Relaxed structures from a DFT study of these cases:
- MoO2Cl2 adsorbed on a full inhibitor layer of phenol (bound by phenol → C6H5O* + H*; 1.7 per nm²) on amorphous Si3N4 with 4.3 NH2 and 4.3 NH per nm²
- the reaction N-H* + MoO2Cl2 → N-MoO2Cl* + HCl at a full inhibitor layer of phenol (bound by phenol → C6H5O* + H*; 1.7 per nm²) on amorphous Si3N4 with 4.3 NH2 and 4.3 NH per nm²
- the reaction [C6H5O]* + MoO2Cl2 → Cl* + [C6H5O]MoO2Cl at a full inhibitor layer of phenol (bound by phenol → C6H5O* + H*; 1.7 per nm²) on amorphous Si3N4 with 4.3 NH2 and 4.3 NH per nm²
- MoO2Cl2 adsorbed on a full inhibitor layer of phenol (bound by phenol → C6H5O* + H*; 1.7 per nm²), less one molecule per cell, on amorphous Si3N4 with 4.3 NH2 and 4.3 NH per nm²
- the reaction N-H* + MoO2Cl2 → N-MoO2Cl* + HCl at a full inhibitor layer of phenol (bound by phenol → C6H5O* + H*; 1.7 per nm²), less one molecule per cell, on amorphous Si3N4 with 4.3 NH2 and 4.3 NH per nm²
- the reaction [C6H5O]* + MoO2Cl2 → Cl* + [C6H5O]MoO2Cl at a full inhibitor layer of phenol (bound by phenol → C6H5O* + H*; 1.7 per nm²), less one molecule per cell, on amorphous Si3N4 with 4.3 NH2 and 4.3 NH per nm²

They can include metastable forms and reference structures, such as a clean host or a free molecule. Learned potentials proposed many of the starting structures, and made any amorphous part.

A slab (C12Cl2H40MoN46O4Si31), relaxed in r2SCAN+rVV10 with the first 39 atoms held:
136
Lattice="10.7284 0 0 0.5929 10.8538 0 0 0 27.5" pbc="T T F"
H 2.188 4.547 6
H 5.754 2.33 6.18
H 10.494 4.261 6.169
H 3.997 7.335 6.398
H 6.981 8.052 6.417
H 3.483 2.948 6.589
H 6.258 10.457 6.727
H 5.228 4.859 6.786
Si 1.007 4.577 6.898
H 1.956 8.568 7.009
H 10.335 1.802 7.178
N 3.734 6.919 7.282
Si 5.192 1.868 7.478
N 3.711 2.662 7.536
N 8.811 6.255 7.483
H 2.967 10.382 7.474
N 5.474 0.144 7.553
H 8.732 0.884 7.605
H 11.187 8.916 7.608
N 0.959 6.191 7.706
Si 7.428 7.49 7.714
N 8.138 0.096 7.828
Si 4.791 5.75 7.882
Si 2.231 7.385 7.867
N 10.335 8.554 8.019
N 1.193 3.546 8.275
Si 10.277 6.88 8.401
N 3.258 10.443 8.433
Si 10.619 2.415 8.501
N 6.178 6.616 8.522
Si 6.697 0.455 8.707
N 6.376 2.136 8.839
Si 2.889 3.427 8.774
Si 9.291 9.658 8.783
Si 8.696 4.95 8.914
N 7.897 8.588 8.904
N 9.094 3.269 8.985
N 3.942 4.813 9.137
N 2.371 7.853 9.543
Si 2.235 0.786 9.613
N 0.524 1.167 9.551
Si 3.475 9.242 9.619
Si 7.534 3.03 9.794
N 9.799 5.951 9.783
N 7.26 4.734 9.867
N 3.074 2.232 10.008
Si 6.617 8.903 10.041
N 4.948 8.601 10.059
Si 6.432 6.193 10.219
N 7.002 10.533 10.336
N 9.51 10.703 10.278
Si 10.427 0.332 10.829
Si 3.963 4.994 10.85
N 3.325 10.519 10.812
Si 1.991 6.991 11.102
N 7.012 7.593 11.113
N 2.342 5.262 11.31
N 5.031 6.206 11.26
N 0.837 9.653 11.265
N 8.079 2.575 11.364
Si 10.056 5.75 11.445
H 1.832 9.625 11.416
Si 8.319 10.436 11.49
N 4.646 3.657 11.622
Si 3.628 2.341 11.664
N 0.411 7.041 11.698
Si 4.689 7.853 11.651
N 10.582 4.136 11.831
H 7.323 2.543 12.038
N 2.991 7.886 12.212
N 8.997 8.933 12.227
N 10.472 1.306 12.293
Si 9.548 2.807 12.276
Si 10.674 8.598 12.273
Si 4.14 10.526 12.321
N 4.473 1.081 12.443
H 5.224 3.828 12.438
Si 1.48 4.193 12.432
N 8.767 6.08 12.524
Si 7.962 7.584 12.531
N 2.178 2.583 12.611
N 5.178 9.182 12.66
N 7.233 0.384 12.926
H 8.463 5.342 13.145
Si 1.229 1.228 13.23
N 2.751 10.595 13.389
Si 5.796 1.085 13.53
Si 2.412 8.867 13.61
H 7.841 0.113 13.698
H 5.273 9.008 13.654
N 0.731 8.603 13.825
N 9.043 3.164 13.901
N 6.087 2.687 14.047
N 1.37 4.761 14.063
N 7.165 7.658 14.06
H 7.031 3.036 14.185
H 0.944 5.675 14.188
H 9.658 3.796 14.402
H 7.042 8.589 14.443
H 8.861 2.356 14.485
H 5.426 3.18 14.629
H 2.221 4.749 14.617
H 11.059 9.162 14.569
O 5.432 0.07 14.804
H 5.126 6.609 14.839
H 7.604 7.084 14.769
N 0.891 1.67 14.944
O 3.308 8.461 14.923
H 0.738 2.682 14.999
O 9.171 0.279 15.165
H 1.789 1.515 15.415
H 3.866 2.143 15.544
C 4.326 6.404 15.543
C 3.273 7.309 15.656
C 4.733 0.211 15.96
C 3.944 1.323 16.251
H 5.199 4.606 16.328
Mo 10.259 0.615 16.427
C 4.354 5.286 16.37
O 1.315 10.275 16.436
C 2.239 7.085 16.562
H 1.44 7.81 16.64
H 6.014 9.156 16.635
C 5.406 10.019 16.878
Cl 10.424 2.78 17.349
C 3.333 5.059 17.288
C 2.273 5.956 17.37
C 3.245 1.374 17.455
H 2.619 2.233 17.669
H 3.381 4.206 17.952
H 1.474 5.784 18.081
C 4.702 10.079 18.07
Cl 9.018 0 18.255
C 3.321 0.331 18.368
H 4.768 9.252 18.766
H 2.763 0.376 19.295

A slab (C12Cl2H40MoN46O4Si31), relaxed in r2SCAN+rVV10 with the first 39 atoms held:
136
Lattice="10.7284 0 0 0.5929 10.8538 0 0 0 27.5" pbc="T T F"
H 2.188 4.547 6
H 5.754 2.33 6.18
H 10.494 4.261 6.169
H 3.997 7.335 6.398
H 6.981 8.052 6.417
H 3.483 2.948 6.589
H 6.258 10.457 6.727
H 5.228 4.859 6.786
Si 1.007 4.577 6.898
H 1.956 8.568 7.009
H 10.335 1.802 7.178
N 3.734 6.919 7.282
Si 5.192 1.868 7.478
N 3.711 2.662 7.536
N 8.811 6.255 7.483
H 2.967 10.382 7.474
N 5.474 0.144 7.553
H 8.732 0.884 7.605
H 11.187 8.916 7.608
N 0.959 6.191 7.706
Si 7.428 7.49 7.714
N 8.138 0.096 7.828
Si 4.791 5.75 7.882
Si 2.231 7.385 7.867
N 10.335 8.554 8.019
N 1.193 3.546 8.275
Si 10.277 6.88 8.401
N 3.258 10.443 8.433
Si 10.619 2.415 8.501
N 6.178 6.616 8.522
Si 6.697 0.455 8.707
N 6.376 2.136 8.839
Si 2.889 3.427 8.774
Si 9.291 9.658 8.783
Si 8.696 4.95 8.914
N 7.897 8.588 8.904
N 9.094 3.269 8.985
N 3.942 4.813 9.137
N 2.371 7.853 9.543
Si 2.233 0.783 9.617
N 0.517 1.164 9.556
Si 3.474 9.242 9.616
Si 7.533 3.029 9.802
N 9.795 5.961 9.78
N 7.265 4.734 9.871
N 3.07 2.236 10.011
N 4.944 8.583 10.024
Si 6.606 8.9 10.028
Si 6.437 6.19 10.223
N 6.999 10.525 10.333
N 9.509 10.668 10.289
Si 10.418 0.335 10.84
Si 3.962 5.001 10.849
N 3.332 10.516 10.812
Si 1.992 7.005 11.106
N 7.003 7.604 11.126
N 8.109 2.552 11.348
N 2.346 5.277 11.315
N 5.036 6.209 11.266
N 0.839 9.662 11.292
Si 10.055 5.757 11.435
H 1.835 9.645 11.442
Si 8.313 10.378 11.487
N 4.64 3.671 11.642
Si 4.703 7.868 11.635
Si 3.617 2.354 11.669
N 0.411 7.045 11.706
N 10.591 4.147 11.81
H 7.509 1.98 11.933
N 3.004 7.901 12.207
N 10.464 1.318 12.3
Si 9.558 2.832 12.271
Si 10.688 8.597 12.304
N 9.001 8.921 12.28
Si 4.142 10.541 12.328
N 4.48 1.098 12.427
Si 1.478 4.206 12.43
H 5.115 3.881 12.515
N 8.731 6.049 12.479
Si 7.967 7.567 12.545
N 2.17 2.597 12.618
N 5.15 9.196 12.642
N 7.207 0.39 12.886
Si 1.219 1.24 13.235
H 8.612 5.397 13.245
N 2.747 10.621 13.383
Si 5.788 1.121 13.522
H 5.711 9.101 13.481
H 7.875 0.238 13.645
Si 2.446 8.885 13.614
H 6.925 3.195 13.778
N 0.769 8.591 13.84
N 9.074 3.25 13.883
N 6.109 2.699 14.124
N 1.353 4.779 14.06
H 4.419 6.324 14.11
N 7.188 7.757 14.058
H 0.951 5.706 14.173
H 9.737 3.819 14.397
H 8.712 2.527 14.489
H 6.702 7.013 14.538
H 2.204 4.757 14.612
H 11.098 9.117 14.61
H 7.584 8.415 14.713
O 5.409 0.172 14.831
N 0.868 1.674 14.946
O 9.22 0.193 15.049
H 0.707 2.683 15.004
O 3.302 8.573 14.971
H 6.1 2.775 15.133
C 4.167 6.344 15.165
H 3.884 2.328 15.311
H 1.76 1.525 15.431
H 4.958 4.403 15.552
C 3.523 7.456 15.705
C 4.689 0.435 15.955
C 4.461 5.261 15.987
C 3.934 1.599 16.114
Mo 10.189 0.629 16.378
O 1.272 10.331 16.553
H 5.895 9.438 16.832
C 5.318 10.344 16.977
C 3.162 7.473 17.051
C 3.237 1.813 17.302
Cl 10.261 2.813 17.266
C 4.121 5.276 17.335
H 2.652 2.72 17.418
H 2.658 8.351 17.436
C 3.463 6.384 17.858
H 4.371 4.435 17.969
Cl 8.784 0.065 18.107
C 4.616 10.567 18.151
C 3.275 0.874 18.323
H 3.184 6.405 18.905
H 4.652 9.823 18.938
H 2.729 1.044 19.242

A slab (C12H40N46O2Si31), relaxed in r2SCAN+rVV10 with the first 39 atoms held:
131
Lattice="10.7284 0 0 0.5929 10.8538 0 0 0 27.5" pbc="T T F"
H 2.188 4.547 6
H 5.754 2.33 6.18
H 10.494 4.261 6.169
H 3.997 7.335 6.398
H 6.981 8.052 6.417
H 3.483 2.948 6.589
H 6.258 10.457 6.727
H 5.228 4.859 6.786
Si 1.007 4.577 6.898
H 1.956 8.568 7.009
H 10.335 1.802 7.178
N 3.734 6.919 7.282
Si 5.192 1.868 7.478
N 3.711 2.662 7.536
N 8.811 6.255 7.483
H 2.967 10.382 7.474
N 5.474 0.144 7.553
H 8.732 0.884 7.605
H 11.187 8.916 7.608
N 0.959 6.191 7.706
Si 7.428 7.49 7.714
N 8.138 0.096 7.828
Si 4.791 5.75 7.882
Si 2.231 7.385 7.867
N 10.335 8.554 8.019
N 1.193 3.546 8.275
Si 10.277 6.88 8.401
N 3.258 10.443 8.433
Si 10.619 2.415 8.501
N 6.178 6.616 8.522
Si 6.697 0.455 8.707
N 6.376 2.136 8.839
Si 2.889 3.427 8.774
Si 9.291 9.658 8.783
Si 8.696 4.95 8.914
N 7.897 8.588 8.904
N 9.094 3.269 8.985
N 3.942 4.813 9.137
N 2.371 7.853 9.543
N 0.525 1.158 9.543
Si 2.236 0.787 9.611
Si 3.477 9.243 9.618
Si 7.533 3.028 9.797
N 9.796 5.958 9.784
N 7.262 4.735 9.873
N 3.076 2.23 10.002
Si 6.62 8.905 10.04
N 4.951 8.608 10.062
Si 6.424 6.19 10.216
N 7.012 10.534 10.339
N 9.526 10.692 10.281
Si 10.439 0.338 10.84
Si 3.954 4.999 10.848
N 3.325 10.518 10.811
Si 1.989 6.995 11.112
N 7.001 7.59 11.113
N 2.333 5.267 11.305
N 5.026 6.208 11.258
N 0.849 9.659 11.304
N 8.065 2.571 11.374
Si 10.054 5.745 11.444
H 1.85 9.617 11.405
Si 8.33 10.431 11.486
N 4.638 3.662 11.61
Si 3.617 2.347 11.664
N 0.405 7.037 11.721
Si 4.697 7.859 11.653
N 10.571 4.13 11.81
H 7.307 2.626 12.049
N 3 7.89 12.218
N 8.989 8.919 12.221
N 10.48 1.312 12.283
Si 9.549 2.79 12.273
Si 10.668 8.605 12.278
Si 4.143 10.537 12.319
N 4.485 1.088 12.43
H 5.244 3.823 12.406
Si 1.469 4.18 12.416
N 8.777 6.081 12.542
Si 7.952 7.576 12.525
N 2.172 2.588 12.598
N 5.183 9.19 12.672
N 7.242 0.349 12.945
H 8.382 5.314 13.07
Si 1.219 1.252 13.299
N 2.765 10.602 13.387
Si 5.815 1.111 13.506
Si 2.397 8.907 13.592
H 5.234 9.016 13.669
H 8.376 10.828 13.718
N 0.711 8.729 13.834
N 6.125 2.734 13.946
N 9.069 3.128 13.922
N 1.345 4.765 14.039
H 0.989 5.709 14.135
N 7.14 7.617 14.052
H 7.076 3.026 14.176
H 9.688 3.824 14.328
H 9.149 2.305 14.512
H 5.433 3.227 14.493
H 6.96 8.525 14.459
H 2.171 4.681 14.62
H 11.148 8.085 14.558
H 5.017 6.568 14.779
H 7.576 7.033 14.754
O 5.43 0.199 14.859
N 0.789 1.585 14.932
O 3.226 8.462 14.955
H 0.726 2.571 15.159
C 4.21 6.351 15.472
H 1.415 1.146 15.593
C 3.183 7.279 15.633
H 3.746 10.506 15.951
C 5.028 0.663 16.08
H 5.009 4.472 16.139
C 4.194 5.183 16.226
H 6.859 1.704 16.491
C 2.153 7.037 16.541
C 3.777 0.289 16.565
H 1.387 7.791 16.684
C 5.876 1.444 16.865
C 3.158 4.92 17.117
C 2.14 5.854 17.271
H 3.158 4 17.689
C 3.372 0.715 17.825
H 1.334 5.669 17.972
C 5.457 1.868 18.12
H 2.4 0.414 18.2
C 4.204 1.511 18.605
H 6.121 2.474 18.726
H 3.885 1.838 19.587

A slab (C12H40N46O2Si31), relaxed in r2SCAN+rVV10 with the first 39 atoms held:
131
Lattice="10.7284 0 0 0.5929 10.8538 0 0 0 27.5" pbc="T T F"
H 2.188 4.547 6
H 5.754 2.33 6.18
H 10.494 4.261 6.169
H 3.997 7.335 6.398
H 6.981 8.052 6.417
H 3.483 2.948 6.589
H 6.258 10.457 6.727
H 5.228 4.859 6.786
Si 1.007 4.577 6.898
H 1.956 8.568 7.009
H 10.335 1.802 7.178
N 3.734 6.919 7.282
Si 5.192 1.868 7.478
N 3.711 2.662 7.536
N 8.811 6.255 7.483
H 2.967 10.382 7.474
N 5.474 0.144 7.553
H 8.732 0.884 7.605
H 11.187 8.916 7.608
N 0.959 6.191 7.706
Si 7.428 7.49 7.714
N 8.138 0.096 7.828
Si 4.791 5.75 7.882
Si 2.231 7.385 7.867
N 10.335 8.554 8.019
N 1.193 3.546 8.275
Si 10.277 6.88 8.401
N 3.258 10.443 8.433
Si 10.619 2.415 8.501
N 6.178 6.616 8.522
Si 6.697 0.455 8.707
N 6.376 2.136 8.839
Si 2.889 3.427 8.774
Si 9.291 9.658 8.783
Si 8.696 4.95 8.914
N 7.897 8.588 8.904
N 9.094 3.269 8.985
N 3.942 4.813 9.137
N 2.371 7.853 9.543
N 0.527 1.159 9.533
Si 2.238 0.788 9.611
Si 3.474 9.244 9.618
Si 7.532 3.029 9.794
N 9.797 5.957 9.786
N 7.26 4.735 9.868
N 3.069 2.237 10.014
Si 6.617 8.906 10.04
N 4.948 8.604 10.059
Si 6.429 6.191 10.218
N 7.005 10.535 10.339
N 9.514 10.703 10.273
Si 10.435 0.334 10.818
Si 3.956 4.993 10.849
N 3.327 10.52 10.808
Si 1.99 6.988 11.104
N 7.004 7.595 11.114
N 2.334 5.26 11.305
N 5.029 6.204 11.258
N 0.837 9.648 11.25
N 8.059 2.576 11.373
Si 10.055 5.748 11.448
H 1.832 9.629 11.411
Si 8.328 10.44 11.484
N 4.634 3.659 11.63
Si 4.693 7.853 11.648
Si 3.605 2.348 11.681
N 0.413 7.04 11.715
N 10.573 4.134 11.825
H 7.302 2.639 12.048
N 2.994 7.878 12.217
N 8.998 8.933 12.228
N 10.476 1.308 12.26
Si 9.548 2.79 12.266
Si 10.676 8.602 12.266
Si 4.135 10.531 12.318
N 4.472 1.085 12.447
H 5.206 3.842 12.447
Si 1.469 4.191 12.441
N 8.769 6.085 12.531
Si 7.959 7.585 12.526
N 2.165 2.588 12.632
N 5.176 9.184 12.662
N 7.247 0.365 12.941
H 8.436 5.34 13.127
Si 1.201 1.23 13.285
N 2.755 10.589 13.379
Si 5.802 1.083 13.521
Si 2.413 8.879 13.594
H 5.23 9.007 13.658
H 8.367 10.825 13.714
N 0.723 8.636 13.83
N 9.063 3.124 13.912
N 6.114 2.677 14.044
N 1.357 4.802 14.054
N 7.153 7.644 14.055
H 7.072 2.985 14.209
H 1.015 5.753 14.154
H 9.689 3.798 14.345
H 6.96 8.565 14.427
H 9.065 2.296 14.5
H 11.087 9.304 14.504
H 5.448 3.178 14.614
H 2.174 4.697 14.643
O 5.468 0.06 14.808
H 5.094 6.626 14.806
H 7.626 7.105 14.769
N 0.697 1.442 14.916
O 3.274 8.489 14.946
H 0.509 2.39 15.216
H 3.679 2.003 15.35
C 4.306 6.422 15.523
H 1.348 1.021 15.567
C 3.258 7.33 15.664
C 4.728 0.211 15.936
C 3.837 1.265 16.13
H 5.18 4.607 16.264
C 4.344 5.295 16.337
C 2.244 7.098 16.59
H 1.44 7.818 16.681
H 6.142 9.263 16.746
C 5.458 10.085 16.919
C 3.098 1.327 17.307
C 3.342 5.061 17.274
H 2.398 2.144 17.445
C 2.29 5.963 17.39
H 3.395 4.192 17.917
H 1.506 5.791 18.118
C 4.709 10.154 18.083
C 3.228 0.352 18.287
H 4.813 9.376 18.83
H 2.641 0.405 19.195

A slab (C12H40N46O2Si31), relaxed in r2SCAN+rVV10 with the first 39 atoms held:
131
Lattice="10.7284 0 0 0.5929 10.8538 0 0 0 27.5" pbc="T T F"
H 2.188 4.547 6
H 5.754 2.33 6.18
H 10.494 4.261 6.169
H 3.997 7.335 6.398
H 6.981 8.052 6.417
H 3.483 2.948 6.589
H 6.258 10.457 6.727
H 5.228 4.859 6.786
Si 1.007 4.577 6.898
H 1.956 8.568 7.009
H 10.335 1.802 7.178
N 3.734 6.919 7.282
Si 5.192 1.868 7.478
N 3.711 2.662 7.536
N 8.811 6.255 7.483
H 2.967 10.382 7.474
N 5.474 0.144 7.553
H 8.732 0.884 7.605
H 11.187 8.916 7.608
N 0.959 6.191 7.706
Si 7.428 7.49 7.714
N 8.138 0.096 7.828
Si 4.791 5.75 7.882
Si 2.231 7.385 7.867
N 10.335 8.554 8.019
N 1.193 3.546 8.275
Si 10.277 6.88 8.401
N 3.258 10.443 8.433
Si 10.619 2.415 8.501
N 6.178 6.616 8.522
Si 6.697 0.455 8.707
N 6.376 2.136 8.839
Si 2.889 3.427 8.774
Si 9.291 9.658 8.783
Si 8.696 4.95 8.914
N 7.897 8.588 8.904
N 9.094 3.269 8.985
N 3.942 4.813 9.137
N 2.371 7.853 9.543
N 0.527 1.153 9.535
Si 2.238 0.787 9.611
Si 3.48 9.242 9.613
Si 7.533 3.029 9.795
N 9.793 5.961 9.785
N 7.257 4.732 9.86
N 3.067 2.237 10.013
N 4.953 8.596 10.041
Si 6.621 8.905 10.042
Si 6.435 6.191 10.219
N 7.012 10.535 10.339
N 9.526 10.686 10.279
Si 10.441 0.334 10.832
Si 3.957 5.004 10.848
N 3.333 10.518 10.805
Si 1.985 7.001 11.116
N 7.016 7.592 11.112
N 2.337 5.274 11.312
N 5.034 6.21 11.267
N 0.85 9.656 11.305
N 8.061 2.578 11.374
Si 10.044 5.747 11.442
H 1.851 9.619 11.411
Si 8.332 10.432 11.486
N 4.634 3.67 11.624
Si 4.693 7.865 11.637
Si 3.608 2.357 11.676
N 0.402 7.036 11.734
N 10.575 4.144 11.835
H 7.306 2.662 12.049
N 3.002 7.896 12.217
N 8.993 8.93 12.243
N 10.481 1.321 12.261
Si 9.546 2.797 12.273
Si 10.672 8.608 12.294
Si 4.143 10.546 12.314
N 4.481 1.1 12.438
H 5.24 3.835 12.418
Si 1.473 4.197 12.434
N 8.711 6.044 12.486
Si 7.966 7.578 12.532
N 2.171 2.602 12.627
N 5.177 9.2 12.632
N 7.25 0.36 12.938
Si 1.204 1.25 13.292
H 8.689 5.482 13.326
N 2.764 10.618 13.372
Si 5.816 1.101 13.505
Si 2.418 8.923 13.598
H 5.471 9.083 13.591
H 7.804 0.003 13.711
N 0.733 8.737 13.839
N 9.072 3.101 13.928
N 6.15 2.696 14.007
N 1.367 4.803 14.058
H 1.042 5.762 14.132
N 7.295 7.719 14.1
H 7.114 2.985 14.189
H 9.701 3.775 14.356
H 4.619 6.35 14.377
H 9.148 2.263 14.498
H 7.2 8.616 14.55
H 5.486 3.195 14.577
H 2.205 4.721 14.622
H 6.783 6.996 14.579
H 11.143 8.18 14.62
O 5.456 0.099 14.805
N 0.726 1.534 14.918
O 3.252 8.533 14.965
H 3.683 2.079 15.229
H 0.691 2.502 15.211
C 4.143 6.343 15.352
H 1.275 1.006 15.582
C 3.338 7.42 15.729
C 4.737 0.334 15.932
H 4.962 4.453 15.968
C 3.862 1.411 16.064
C 4.309 5.277 16.231
H 6.144 9.439 16.858
C 2.681 7.402 16.959
C 5.475 10.282 16.983
H 2.075 8.258 17.234
C 3.159 1.583 17.253
H 2.478 2.422 17.343
C 3.665 5.259 17.464
C 2.844 6.323 17.818
H 3.818 4.429 18.141
C 4.76 10.458 18.158
C 3.308 0.689 18.305
H 2.337 6.323 18.775
H 4.876 9.742 18.963
H 2.753 0.828 19.224

A slab (C12Cl2H40MoN46O4Si31), relaxed in r2SCAN+rVV10 with the first 39 atoms held:
136
Lattice="10.7284 0 0 0.5929 10.8538 0 0 0 27.5" pbc="T T F"
H 2.188 4.547 6
H 5.754 2.33 6.18
H 10.494 4.261 6.169
H 3.997 7.335 6.398
H 6.981 8.052 6.417
H 3.483 2.948 6.589
H 6.258 10.457 6.727
H 5.228 4.859 6.786
Si 1.007 4.577 6.898
H 1.956 8.568 7.009
H 10.335 1.802 7.178
N 3.734 6.919 7.282
Si 5.192 1.868 7.478
N 3.711 2.662 7.536
N 8.811 6.255 7.483
H 2.967 10.382 7.474
N 5.474 0.144 7.553
H 8.732 0.884 7.605
H 11.187 8.916 7.608
N 0.959 6.191 7.706
Si 7.428 7.49 7.714
N 8.138 0.096 7.828
Si 4.791 5.75 7.882
Si 2.231 7.385 7.867
N 10.335 8.554 8.019
N 1.193 3.546 8.275
Si 10.277 6.88 8.401
N 3.258 10.443 8.433
Si 10.619 2.415 8.501
N 6.178 6.616 8.522
Si 6.697 0.455 8.707
N 6.376 2.136 8.839
Si 2.889 3.427 8.774
Si 9.291 9.658 8.783
Si 8.696 4.95 8.914
N 7.897 8.588 8.904
N 9.094 3.269 8.985
N 3.942 4.813 9.137
N 2.371 7.853 9.543
N 0.524 1.157 9.528
Si 2.234 0.788 9.608
Si 3.469 9.245 9.616
Si 7.534 3.027 9.801
N 9.791 5.963 9.789
N 7.266 4.74 9.885
N 3.066 2.235 10.011
N 4.945 8.588 10.011
Si 6.601 8.915 10.008
Si 6.413 6.19 10.216
N 7.001 10.534 10.333
N 9.515 10.706 10.267
Si 10.44 0.332 10.817
N 3.321 10.523 10.807
Si 3.95 4.99 10.853
Si 2.009 7.005 11.119
N 6.947 7.629 11.146
N 0.839 9.644 11.24
N 2.337 5.273 11.319
N 5.023 6.202 11.26
N 8.064 2.561 11.377
H 1.831 9.636 11.419
Si 10.072 5.75 11.45
Si 8.33 10.441 11.469
N 4.628 3.653 11.625
Si 4.728 7.869 11.639
Si 3.595 2.344 11.681
N 0.422 7.043 11.718
N 10.571 4.137 11.828
H 7.309 2.642 12.054
N 3.024 7.919 12.223
N 9.008 8.925 12.203
N 10.476 1.301 12.255
Si 9.558 2.781 12.277
Si 10.693 8.606 12.273
Si 4.095 10.532 12.337
H 5.229 3.817 12.427
N 4.457 1.078 12.458
Si 1.467 4.197 12.457
N 8.779 6.094 12.55
Si 7.98 7.593 12.505
N 2.158 2.591 12.628
N 5.131 9.187 12.701
H 6.081 9.536 12.73
N 7.164 0.284 12.936
H 8.272 5.311 12.95
Si 1.192 1.239 13.3
N 2.729 10.597 13.386
Si 5.79 1.141 13.522
Si 2.419 8.885 13.634
H 8.357 10.837 13.702
N 0.73 8.634 13.825
N 6.188 2.731 13.948
N 9.069 3.041 13.916
H 7.176 2.962 14.118
N 1.356 4.798 14.063
N 7.223 7.722 14.075
H 0.935 5.713 14.194
H 6.553 8.471 14.248
H 9.477 3.848 14.374
H 9.187 2.238 14.525
H 5.605 3.273 14.569
H 2.179 4.743 14.649
H 4.599 6.328 14.583
H 11.049 9.189 14.57
O 5.46 0.194 14.883
N 0.688 1.477 14.918
O 3.226 8.532 15.01
H 3.763 2.273 15.21
H 0.521 2.432 15.21
O 7.238 5.074 15.351
C 4.026 6.332 15.505
H 1.305 1.036 15.587
Mo 7.671 6.692 15.639
H 7.567 10.603 15.681
C 3.224 7.43 15.807
C 4.614 0.43 15.943
C 3.814 1.563 16.027
Cl 8.784 10.371 16.122
H 4.77 4.445 16.209
Cl 9.871 6.711 16.196
C 4.101 5.275 16.407
O 6.748 7.291 16.912
H 5.791 9.435 16.866
C 2.481 7.457 16.984
C 5.188 10.331 16.957
C 3.017 1.75 17.153
H 2.393 2.634 17.211
H 1.871 8.326 17.197
C 3.37 5.3 17.589
C 2.552 6.389 17.867
C 4.383 10.525 18.068
C 3.002 0.813 18.177
H 3.456 4.484 18.295
H 1.976 6.416 18.785
H 4.371 9.773 18.848
H 2.377 0.967 19.048

A slab (C12ClH39MoN46O4Si31), relaxed in r2SCAN+rVV10 with the first 39 atoms held:
134
Lattice="10.7284 0 0 0.5929 10.8538 0 0 0 27.5" pbc="T T F"
H 2.188 4.547 6
H 5.754 2.33 6.18
H 10.494 4.261 6.169
H 3.997 7.335 6.398
H 6.981 8.052 6.417
H 3.483 2.948 6.589
H 6.258 10.457 6.727
H 5.228 4.859 6.786
Si 1.007 4.577 6.898
H 1.956 8.568 7.009
H 10.335 1.802 7.178
N 3.734 6.919 7.282
Si 5.192 1.868 7.478
N 3.711 2.662 7.536
N 8.811 6.255 7.483
H 2.967 10.382 7.474
N 5.474 0.144 7.553
H 8.732 0.884 7.605
H 11.187 8.916 7.608
N 0.959 6.191 7.706
Si 7.428 7.49 7.714
N 8.138 0.096 7.828
Si 4.791 5.75 7.882
Si 2.231 7.385 7.867
N 10.335 8.554 8.019
N 1.193 3.546 8.275
Si 10.277 6.88 8.401
N 3.258 10.443 8.433
Si 10.619 2.415 8.501
N 6.178 6.616 8.522
Si 6.697 0.455 8.707
N 6.376 2.136 8.839
Si 2.889 3.427 8.774
Si 9.291 9.658 8.783
Si 8.696 4.95 8.914
N 7.897 8.588 8.904
N 9.094 3.269 8.985
N 3.942 4.813 9.137
N 2.371 7.853 9.543
N 0.523 1.156 9.526
Si 2.235 0.787 9.608
Si 3.47 9.244 9.616
Si 7.533 3.026 9.801
N 9.789 5.966 9.79
N 7.268 4.74 9.888
N 3.063 2.236 10.011
N 4.948 8.588 10.009
Si 6.603 8.917 10.011
Si 6.415 6.19 10.216
N 7.005 10.536 10.336
N 9.517 10.7 10.268
Si 10.441 0.33 10.815
N 3.32 10.521 10.806
Si 3.951 4.991 10.854
Si 2.009 7.004 11.119
N 6.951 7.629 11.148
N 0.843 9.644 11.242
N 2.338 5.272 11.32
N 5.025 6.203 11.259
N 8.06 2.551 11.375
H 1.835 9.638 11.42
Si 10.07 5.751 11.45
Si 8.333 10.443 11.474
N 4.627 3.654 11.625
Si 4.729 7.87 11.637
Si 3.596 2.344 11.679
N 0.423 7.042 11.72
N 10.57 4.136 11.82
H 7.307 2.634 12.053
N 3.026 7.916 12.22
N 9.014 8.927 12.213
N 10.476 1.3 12.252
Si 9.557 2.781 12.269
Si 10.699 8.605 12.276
Si 4.1 10.535 12.334
N 4.462 1.078 12.443
H 5.232 3.81 12.426
Si 1.465 4.195 12.455
Si 7.982 7.595 12.508
N 2.158 2.59 12.63
N 8.779 6.094 12.554
N 5.128 9.185 12.697
H 6.078 9.531 12.746
N 7.164 0.277 12.946
H 8.28 5.309 12.96
Si 1.192 1.235 13.296
N 2.733 10.598 13.382
Si 5.781 1.129 13.535
Si 2.431 8.884 13.631
H 8.297 10.767 13.726
N 0.741 8.631 13.826
N 6.17 2.73 13.946
N 9.074 3.061 13.905
H 7.149 2.977 14.127
N 1.34 4.799 14.059
N 7.235 7.741 14.087
H 0.933 5.722 14.18
H 6.6 8.518 14.274
H 9.521 3.849 14.359
H 9.152 2.257 14.516
H 4.561 6.307 14.532
H 5.573 3.26 14.564
H 11.081 9.202 14.569
H 2.157 4.735 14.655
O 5.438 0.178 14.856
N 0.678 1.455 14.918
O 3.235 8.534 15.01
H 3.7 2.204 15.211
H 0.483 2.405 15.208
O 7.252 5.055 15.329
C 4.013 6.316 15.469
H 1.325 1.044 15.581
Mo 7.646 6.679 15.638
C 3.241 7.427 15.8
C 4.661 0.418 15.948
C 3.812 1.518 16.044
H 4.731 4.406 16.14
Cl 9.84 6.801 16.209
C 4.088 5.25 16.36
O 6.716 7.257 16.915
H 5.965 9.488 16.898
C 2.531 7.459 16.997
C 5.32 10.352 16.993
C 3.052 1.7 17.196
H 1.949 8.342 17.234
H 2.392 2.558 17.258
C 3.388 5.279 17.561
C 2.603 6.384 17.87
C 4.549 10.538 18.129
C 3.117 0.789 18.242
H 3.475 4.454 18.257
H 2.055 6.417 18.804
H 4.603 9.808 18.928
H 2.517 0.936 19.131
